Relaxed structures: Pm-3n Nb3Sn(111) on P-3m1 Tm2O2S(0001)

1 cell of Nb3Sn(111) on 4 of Tm2O2S(0001), with [1-10] along [11-20]; the film is strained by −1.0% and −1.0% in the plane and +1.1% along its normal. The learned potential PET-MAD placed the film on the substrate, for up to three pairs of terminations. DFT then relaxed up to 6 Å on each side of the interface, with the rest of the substrate held and the rest of the film rigid, and the same atoms of each slab alone.

The interface (24 Nb, 24 O, 12 S, 8 Sn and 24 Tm atoms), relaxed in r2SCAN+rVV10:
92
Lattice="7.4109 0 0 -3.7054 6.418 0 0 0 44.8" pbc="T T F"
O -0.001 2.14 6.531
O 3.705 2.14 6.531
O -1.853 5.349 6.531
O 1.852 5.349 6.531
Tm 1.851 1.07 7.152
Tm 5.557 1.07 7.152
Tm -0.002 4.279 7.152
Tm 3.704 4.279 7.152
S -0.001 0.001 9.051
S 3.704 0.001 9.051
S -1.854 3.21 9.051
S 1.852 3.21 9.051
Tm -0.002 2.139 10.94
Tm 3.703 2.139 10.94
Tm -1.855 5.348 10.94
Tm 1.85 5.348 10.94
O 1.853 1.07 11.56
O 5.558 1.07 11.56
O 0 4.279 11.56
O 3.705 4.279 11.56
O 0 2.139 13.233
O 3.705 2.139 13.233
O -1.853 5.348 13.233
O 1.853 5.348 13.233
Tm 1.853 1.07 13.798
Tm 5.558 1.07 13.798
Tm 0 4.279 13.798
Tm 3.705 4.279 13.798
S 0 0 15.634
S 3.705 0 15.634
S -1.853 3.209 15.634
S 1.853 3.209 15.634
Tm 0 2.139 17.469
Tm 3.705 2.139 17.469
Tm -1.853 5.348 17.469
Tm 1.853 5.348 17.469
O 1.853 1.07 18.034
O 5.558 1.07 18.034
O 0 4.279 18.034
O 3.705 4.279 18.034
O -0.007 2.14 19.703
O 3.71 2.145 19.703
O -1.85 5.342 19.703
O 1.853 5.348 19.703
Tm 1.853 1.07 20.257
Tm 5.555 1.073 20.27
Tm -0.002 4.274 20.269
Tm 3.71 4.279 20.27
S 0.02 0.009 22.078
S 3.688 0.012 22.077
S 1.851 3.188 22.078
S -1.852 3.209 22.178
Tm 1.852 5.348 23.718
Tm 3.74 1.999 24.029
Tm 0.107 2.238 24.035
Tm -1.991 5.391 24.035
O 1.856 1.071 24.363
O 5.756 1.01 24.5
O 3.555 4.135 24.5
O -0.048 4.481 24.502
Nb 5.998 0.502 26.516
Nb 3.003 4.187 26.517
Nb 0.27 4.935 26.521
Sn 5.558 3.206 27.294
Nb 3.653 1.048 27.94
Nb 0.974 2.629 27.924
Nb -2.764 5.942 27.928
Sn 1.856 5.346 28.902
Nb -0.917 1.631 29.548
Nb 3.723 3.181 29.549
Nb -0.953 4.809 29.546
Sn 1.849 1.067 30.303
Nb 4.627 0.563 31.087
Nb 0.904 3.724 31.089
Nb 3.729 5.337 31.097
Sn -1.854 3.211 31.844
Nb 0.01 1.071 32.617
Nb 2.772 2.662 32.615
Nb -0.934 5.897 32.614
Sn 1.851 5.349 33.394
Nb 4.653 1.609 34.197
Nb -0.015 3.227 34.198
Nb 4.622 4.796 34.195
Sn 1.853 1.072 34.802
Nb 6.562 0.502 35.734
Nb 2.71 3.701 35.734
Nb -0.014 5.433 35.731
Sn 5.557 3.209 36.5
Nb 3.575 1.151 37.105
Nb 0.924 2.529 37.1
Nb -2.649 5.957 37.103
Sn 1.848 5.357 38.016

The strained slab of Pm-3n Nb3Sn(111) alone (24 Nb and 8 Sn atoms), relaxed in r2SCAN+rVV10:
32
Lattice="7.4109 0 0 -3.7054 6.418 0 0 0 25.6" pbc="T T F"
Nb 6.229 0.42 7.123
Nb 2.829 4.01 7.122
Nb 0.226 5.158 7.128
Sn -1.845 3.196 7.609
Nb 3.725 0.943 8.472
Nb 1.039 2.727 8.47
Nb -2.875 5.923 8.471
Sn 1.864 5.338 9.449
Nb -0.911 1.595 9.941
Nb 3.713 3.193 9.946
Nb -0.919 4.81 9.939
Sn 1.863 1.059 10.782
Nb 4.635 0.568 11.571
Nb 0.909 3.705 11.575
Nb 3.758 5.327 11.577
Sn -1.84 3.203 12.3
Nb 0.023 1.063 13.074
Nb 2.785 2.654 13.072
Nb -0.921 5.889 13.071
Sn 1.864 5.341 13.851
Nb 4.667 1.601 14.654
Nb -0.001 3.219 14.655
Nb 4.636 4.788 14.652
Sn 1.867 1.064 15.259
Nb 6.576 0.494 16.191
Nb 2.724 3.693 16.191
Nb 0 5.425 16.188
Sn -1.84 3.201 16.957
Nb 3.588 1.143 17.561
Nb 0.938 2.521 17.557
Nb -2.635 5.949 17.56
Sn 1.861 5.349 18.473

The interface (24 Nb, 24 O, 12 S, 8 Sn and 24 Tm atoms), relaxed in r2SCAN+rVV10:
92
Lattice="7.4109 0 0 -3.7054 6.418 0 0 0 44.8" pbc="T T F"
O -0.001 2.14 6.899
O 3.705 2.14 6.899
O -1.853 5.349 6.899
O 1.852 5.349 6.899
Tm 1.851 1.07 7.52
Tm 5.557 1.07 7.52
Tm -0.002 4.279 7.52
Tm 3.704 4.279 7.52
S -0.001 0.001 9.419
S 3.704 0.001 9.419
S -1.854 3.21 9.419
S 1.852 3.21 9.419
Tm -0.002 2.139 11.308
Tm 3.703 2.139 11.308
Tm -1.855 5.348 11.308
Tm 1.85 5.348 11.308
O 1.853 1.07 11.928
O 5.558 1.07 11.928
O 0 4.279 11.928
O 3.705 4.279 11.928
O 0 2.139 13.601
O 3.705 2.139 13.601
O -1.853 5.348 13.601
O 1.853 5.348 13.601
Tm 1.853 1.07 14.166
Tm 5.558 1.07 14.166
Tm 0 4.279 14.166
Tm 3.705 4.279 14.166
S 0 0 16.002
S 3.705 0 16.002
S -1.853 3.209 16.002
S 1.853 3.209 16.002
Tm 0 2.139 17.837
Tm 3.705 2.139 17.837
Tm -1.853 5.348 17.837
Tm 1.853 5.348 17.837
O 1.853 1.07 18.402
O 5.558 1.07 18.402
O 0 4.279 18.402
O 3.705 4.279 18.402
O 0.003 2.139 20.082
O 3.705 2.142 20.082
O -1.852 5.348 20.057
O 1.851 5.346 20.082
Tm 1.855 1.058 20.638
Tm -0.011 4.282 20.638
Tm 3.714 4.287 20.638
Tm 5.558 1.07 20.658
S -1.862 3.244 22.477
S 1.854 3.209 22.503
S -3.67 6.409 22.477
S -0.025 6.393 22.477
Tm 3.622 2.091 24.301
Tm 0 2.237 24.299
Tm 1.938 5.3 24.298
Tm -1.852 5.35 24.414
O 5.559 1.07 24.631
O 1.749 1.016 24.938
O 3.808 4.216 24.937
O 0.005 4.397 24.936
Sn 5.564 1.063 26.782
Nb 1.494 1.658 26.976
Nb 3.375 3.683 26.973
Nb 0.688 4.293 26.972
Sn -1.849 5.351 27.989
Nb 3.643 1.138 28.75
Nb -0.836 2.699 28.752
Nb 2.761 5.793 28.756
Sn 1.854 3.209 29.532
Nb 0.925 0.565 30.225
Nb 4.615 3.727 30.222
Nb 0.026 5.342 30.222
Sn 5.56 1.072 30.993
Nb 2.785 1.567 31.775
Nb -0.033 3.232 31.774
Nb 2.813 4.841 31.773
Sn -1.852 5.349 32.544
Nb 0.021 1.07 33.269
Nb 4.62 2.694 33.27
Nb 0.915 5.864 33.273
Sn 1.853 3.209 34.077
Nb 2.734 0.524 34.922
Nb -0.911 3.792 34.919
Nb 3.737 5.313 34.918
Sn 5.56 1.072 35.392
Nb 0.842 1.646 36.416
Nb 3.708 3.114 36.419
Nb 1.007 4.872 36.42
Sn -1.851 5.349 37.324
Nb 3.903 0.977 37.716
Nb -1.107 2.553 37.719
Nb 2.764 6.104 37.72

The strained slab of Pm-3n Nb3Sn(111) alone (24 Nb and 8 Sn atoms), relaxed in r2SCAN+rVV10:
32
Lattice="7.4109 0 0 -3.7054 6.418 0 0 0 25.6" pbc="T T F"
Sn 5.571 1.071 7.237
Nb 0.918 4.628 8.05
Nb 1.12 1.677 8.053
Nb 3.583 3.331 8.063
Sn -1.836 5.351 8.662
Nb 3.68 1.172 9.437
Nb -0.807 2.655 9.439
Nb 2.715 5.809 9.441
Sn 1.863 3.212 10.373
Nb 0.917 0.545 10.945
Nb 4.646 3.722 10.943
Nb 0.03 5.368 10.953
Sn 5.57 1.075 11.762
Nb 2.793 1.569 12.535
Nb -0.026 3.232 12.533
Nb 2.821 4.844 12.533
Sn -1.842 5.352 13.291
Nb 0.031 1.073 14.017
Nb 4.63 2.696 14.017
Nb 0.925 5.867 14.02
Sn 1.863 3.212 14.825
Nb 2.744 0.527 15.669
Nb -0.901 3.795 15.666
Nb 3.747 5.316 15.666
Sn 5.57 1.075 16.139
Nb 0.853 1.649 17.164
Nb 3.718 3.117 17.167
Nb 1.018 4.874 17.167
Sn -1.841 5.352 18.072
Nb 3.913 0.98 18.463
Nb -1.097 2.556 18.466
Nb 2.774 6.107 18.468
